Relaxed structures: F-43m ZnS(110) on P43212 ZnP2(001)

6 cells of ZnS(110) on 5 of ZnP2(001), with [001] along [120]; the film is strained by +4.9% and −1.1% in the plane and −1.8% along its normal. The learned potential PET-MAD placed the film on the substrate, for up to three pairs of terminations. DFT then relaxed up to 6 Å on each side of the interface, with the rest of the substrate held and the rest of the film rigid, and the same atoms of each slab alone.

The interface (80 P, 60 S and 100 Zn atoms), relaxed in r2SCAN+rVV10:
240
Lattice="5.0366 10.0732 0 -10.0732 5.0366 0 0 0 50.4" pbc="T T F"
P -1.407 1.012 7.438
P -6.443 6.048 7.438
P -1.407 6.048 7.438
P -6.443 11.085 7.438
P -1.407 11.085 7.438
Zn -8.041 4.403 7.845
Zn -3.005 4.403 7.845
Zn 2.032 4.403 7.845
Zn -3.005 9.44 7.845
Zn 2.032 9.44 7.845
P -2.405 2.392 8.787
P -10.039 5.072 8.833
P -5.003 5.072 8.833
P 0.034 5.072 8.833
P -7.441 7.429 8.787
P -2.405 7.429 8.787
P 2.632 7.429 8.787
P -5.003 10.109 8.833
P 0.034 10.109 8.833
P -2.405 12.465 8.787
P -9.102 6.626 10.031
P -4.066 6.626 10.031
P 0.971 6.626 10.031
P -4.066 11.663 10.031
P 0.971 11.663 10.031
Zn -5.735 3.268 10.177
Zn -0.698 3.268 10.177
Zn -5.735 8.305 10.177
Zn -0.698 8.305 10.177
Zn -5.735 13.341 10.177
Zn -8.33 5.718 12.03
Zn -3.293 5.718 12.03
Zn 1.743 5.718 12.03
Zn -3.293 10.755 12.03
Zn 1.743 10.755 12.03
P -6.642 4.037 12.184
P -1.606 4.037 12.184
P -6.642 9.074 12.184
P -1.606 9.074 12.184
P 3.431 9.074 12.184
P -2.477 2.422 13.413
P -5.078 4.94 13.378
P -0.042 4.94 13.378
P -7.513 7.459 13.413
P -2.477 7.459 13.413
P 2.56 7.459 13.413
P -5.078 9.977 13.378
P -0.042 9.977 13.378
P -2.477 12.495 13.413
P -5.078 15.014 13.378
P -0.913 1.519 14.607
P -5.949 6.556 14.607
P -0.913 6.556 14.607
P -5.949 11.592 14.607
P -0.913 11.592 14.607
Zn -4.262 3.2 14.761
Zn 0.775 3.2 14.761
Zn -4.262 8.236 14.761
Zn 0.775 8.236 14.761
Zn -4.262 13.273 14.761
Zn -6.873 5.811 16.622
Zn -1.837 5.811 16.622
Zn -6.873 10.848 16.622
Zn -1.837 10.848 16.622
Zn 3.2 10.848 16.622
P -3.518 4.124 16.776
P 1.519 4.124 16.776
P -3.518 9.16 16.776
P 1.519 9.161 16.776
P -3.518 14.197 16.776
P -2.615 2.56 17.97
P -5.133 4.995 18.004
P -0.096 4.995 18.004
P -7.651 7.597 17.97
P -2.615 7.597 17.97
P 2.422 7.597 17.97
P -5.133 10.032 18.004
P -0.096 10.032 18.004
P 4.94 10.032 18.004
P -2.615 12.633 17.97
P -6.002 3.408 19.201
P -1.017 3.433 19.208
P -6.021 8.471 19.197
P -1.009 8.463 19.207
P 4.029 8.458 19.203
Zn 0.68 1.757 19.305
Zn 0.695 11.795 19.337
Zn -4.366 6.758 19.381
Zn 0.695 6.788 19.363
Zn -4.356 11.823 19.359
Zn -1.865 4.352 21.196
P -8.321 5.981 21.175
Zn -1.867 9.398 21.167
Zn -6.709 9.452 21.19
Zn -6.659 4.267 21.271
Zn 3.268 9.298 21.253
P 1.562 10.972 21.345
P 1.659 6.058 21.374
P -3.466 11.13 21.409
P -3.6 6.022 21.506
P -9.912 5.088 22.335
P 0.095 4.962 22.415
P -7.52 7.631 22.401
P -0.058 10.115 22.491
P -2.631 2.54 22.573
P -2.716 7.708 22.64
P -5.028 10.27 22.646
P -2.543 12.7 22.669
P -5.033 5.053 22.837
P 2.446 7.629 22.78
Zn -0.547 1.975 23.396
Zn -0.822 6.762 23.493
P 1.151 3.536 23.736
P 0.695 8.46 23.722
P -3.939 13.903 23.833
P -4.07 3.335 23.963
Zn -5.888 7.024 23.961
P -4.162 8.697 23.956
Zn -0.804 11.789 23.975
Zn -5.542 12.204 23.951
Zn -2.867 3.767 26.048
Zn -3.396 9.865 25.958
S -1.167 10.648 26.017
S -3.71 5.899 26.141
S -7.047 7.263 26.111
Zn 0.327 8.851 26.084
S -0.579 4.068 26.164
S 2.591 9.117 26.224
S -4.623 11.87 26.217
Zn 0.738 2.257 26.436
Zn -5.821 5.452 26.7
Zn 3.283 7.088 26.769
S -0.657 7.431 27.833
Zn -3.949 13.517 27.8
S 0.176 0.597 27.945
S -3.315 2.303 27.896
Zn -0.537 11.837 27.931
S -6.675 3.837 27.989
Zn 0.123 5.245 27.991
Zn -2.952 6.91 28.027
Zn -6.335 8.555 27.955
S -4.063 8.94 28.012
S 2.476 5.485 28.087
Zn 2.894 10.365 28.079
Zn -2.659 3.495 29.805
S -3.668 5.601 29.847
S -7.011 7.277 29.829
Zn -0.117 8.559 29.81
Zn -3.492 10.268 29.83
S -1.18 10.648 29.834
S -4.548 12.358 29.804
Zn 0.761 1.839 29.851
S -0.355 3.912 29.864
Zn -5.982 5.176 29.856
Zn 3.225 6.883 29.872
S 2.191 8.99 29.859
S 0.088 0.572 31.697
S -3.27 2.25 31.697
S -6.628 3.929 31.697
Zn 0.301 5.196 31.698
S 2.606 5.608 31.697
Zn -3.057 6.874 31.698
S -0.752 7.287 31.697
Zn -6.414 8.553 31.698
S -4.11 8.966 31.697
Zn 2.82 10.232 31.698
Zn -0.538 11.911 31.698
Zn -3.896 13.59 31.698
Zn 0.721 1.838 33.563
Zn -2.637 3.517 33.563
S -0.332 3.929 33.562
Zn -5.995 5.196 33.563
S -3.69 5.608 33.562
Zn 3.239 6.874 33.563
S -7.048 7.287 33.562
Zn -0.118 8.553 33.563
S 2.186 8.966 33.562
Zn -3.476 10.232 33.563
S -1.172 10.645 33.562
S -4.529 12.324 33.562
S 0.088 0.572 35.427
S -3.27 2.25 35.427
S -6.628 3.929 35.427
Zn 0.301 5.196 35.428
S 2.606 5.608 35.427
Zn -3.057 6.874 35.428
S -0.752 7.287 35.427
Zn -6.414 8.553 35.428
S -4.11 8.966 35.427
Zn 2.82 10.232 35.428
Zn -0.538 11.911 35.428
Zn -3.896 13.59 35.428
Zn 0.721 1.838 37.293
Zn -2.637 3.517 37.293
S -0.332 3.929 37.291
Zn -5.995 5.196 37.293
S -3.69 5.608 37.291
Zn 3.239 6.874 37.293
S -7.048 7.287 37.291
Zn -0.118 8.553 37.293
S 2.186 8.966 37.291
Zn -3.476 10.232 37.293
S -1.172 10.645 37.291
S -4.529 12.324 37.291
Zn 0.303 5.206 39.127
Zn -3.055 6.885 39.127
Zn -6.413 8.564 39.127
Zn 2.821 10.243 39.127
Zn -0.537 11.921 39.127
Zn -3.894 13.6 39.127
S 0.093 0.589 39.17
S -3.265 2.268 39.17
S -6.622 3.947 39.17
S 2.611 5.625 39.17
S -0.746 7.304 39.17
S -4.104 8.983 39.17
S -0.335 3.932 41.007
S -3.692 5.611 41.007
S -7.05 7.29 41.007
S 2.184 8.969 41.007
S -1.174 10.648 41.007
S -4.532 12.327 41.007
Zn 0.717 1.838 41.1
Zn -2.641 3.517 41.1
Zn -5.999 5.196 41.1
Zn 3.235 6.875 41.1
Zn -0.123 8.553 41.1
Zn -3.481 10.232 41.1
Zn 0.47 5.538 42.411
Zn -2.887 7.217 42.411
Zn -6.245 8.896 42.411
Zn 2.989 10.575 42.411
Zn -0.369 12.254 42.411
Zn -3.727 13.933 42.411
S 0.117 0.635 42.978
S -3.24 2.314 42.978
S -6.598 3.993 42.978
S 2.636 5.672 42.978
S -0.722 7.351 42.978
S -4.08 9.03 42.978

The strained slab of F-43m ZnS(110) alone (60 S and 60 Zn atoms), relaxed in r2SCAN+rVV10:
120
Lattice="5.0366 10.0732 0 -10.0732 5.0366 0 0 0 30.24" pbc="T T F"
S -0.305 3.991 6.637
S -3.661 5.669 6.637
S -7.019 7.348 6.637
S 2.214 9.027 6.637
S -1.143 10.706 6.637
S -4.5 12.385 6.637
Zn 0.888 2.178 7.204
Zn -2.471 3.856 7.202
Zn -5.828 5.535 7.203
Zn 3.406 7.214 7.204
Zn 0.048 8.893 7.203
Zn -3.31 10.571 7.203
Zn 0.297 5.19 8.516
Zn -3.06 6.869 8.516
Zn -6.418 8.547 8.516
Zn 2.816 10.226 8.516
Zn -0.542 11.905 8.516
Zn -3.9 13.584 8.516
S 0.086 0.569 8.607
S -3.272 2.248 8.607
S -6.629 3.927 8.607
S 2.604 5.606 8.607
S -0.753 7.284 8.607
S -4.111 8.963 8.607
S -0.326 3.939 10.445
S -3.683 5.618 10.445
S -7.041 7.297 10.445
S 2.192 8.976 10.445
S -1.165 10.655 10.445
S -4.523 12.334 10.445
Zn 0.723 1.84 10.487
Zn -2.635 3.519 10.486
Zn -5.992 5.198 10.486
Zn 3.241 6.877 10.487
Zn -0.116 8.555 10.486
Zn -3.474 10.234 10.486
S 0.084 0.563 12.322
S -3.274 2.242 12.322
S -6.632 3.921 12.322
Zn 0.297 5.187 12.323
S 2.602 5.6 12.322
Zn -3.061 6.866 12.323
S -0.756 7.279 12.322
Zn -6.418 8.545 12.323
S -4.114 8.957 12.322
Zn 2.815 10.224 12.323
Zn -0.542 11.903 12.323
Zn -3.9 13.581 12.323
Zn 0.717 1.829 14.188
Zn -2.641 3.508 14.188
S -0.336 3.921 14.187
Zn -5.999 5.187 14.188
S -3.694 5.6 14.187
Zn 3.235 6.866 14.188
S -7.052 7.279 14.187
Zn -0.123 8.545 14.188
S 2.182 8.957 14.187
Zn -3.48 10.224 14.188
S -1.176 10.636 14.187
S -4.533 12.315 14.187
S 0.084 0.563 16.052
S -3.274 2.242 16.052
S -6.632 3.921 16.052
Zn 0.297 5.187 16.053
S 2.602 5.6 16.052
Zn -3.061 6.866 16.053
S -0.756 7.279 16.052
Zn -6.418 8.545 16.053
S -4.114 8.957 16.052
Zn 2.815 10.224 16.053
Zn -0.542 11.903 16.053
Zn -3.9 13.581 16.053
Zn 0.717 1.829 17.918
Zn -2.641 3.508 17.918
S -0.336 3.921 17.917
Zn -5.999 5.187 17.918
S -3.694 5.6 17.917
Zn 3.235 6.866 17.918
S -7.052 7.279 17.917
Zn -0.123 8.545 17.918
S 2.182 8.957 17.917
Zn -3.48 10.224 17.918
S -1.176 10.636 17.917
S -4.533 12.315 17.917
S 0.089 0.581 19.795
S -3.269 2.259 19.795
S -6.626 3.938 19.795
Zn 0.299 5.198 19.752
S 2.607 5.617 19.795
Zn -3.059 6.876 19.752
S -0.75 7.296 19.795
Zn -6.417 8.555 19.752
S -4.108 8.975 19.795
Zn 2.817 10.234 19.752
Zn -0.541 11.913 19.752
Zn -3.898 13.592 19.752
S -0.339 3.924 21.632
S -3.696 5.603 21.632
S -7.054 7.282 21.632
S 2.18 8.96 21.632
S -1.178 10.639 21.632
S -4.536 12.318 21.632
Zn 0.712 1.83 21.725
Zn -2.645 3.508 21.725
Zn -6.003 5.187 21.725
Zn 3.231 6.866 21.725
Zn -0.127 8.545 21.725
Zn -3.485 10.224 21.725
Zn 0.466 5.53 23.036
Zn -2.891 7.209 23.036
Zn -6.249 8.888 23.036
Zn 2.985 10.567 23.036
Zn -0.373 12.245 23.036
Zn -3.731 13.924 23.036
S 0.113 0.627 23.603
S -3.244 2.306 23.603
S -6.602 3.985 23.603
S 2.632 5.663 23.603
S -0.726 7.342 23.603
S -4.084 9.021 23.603
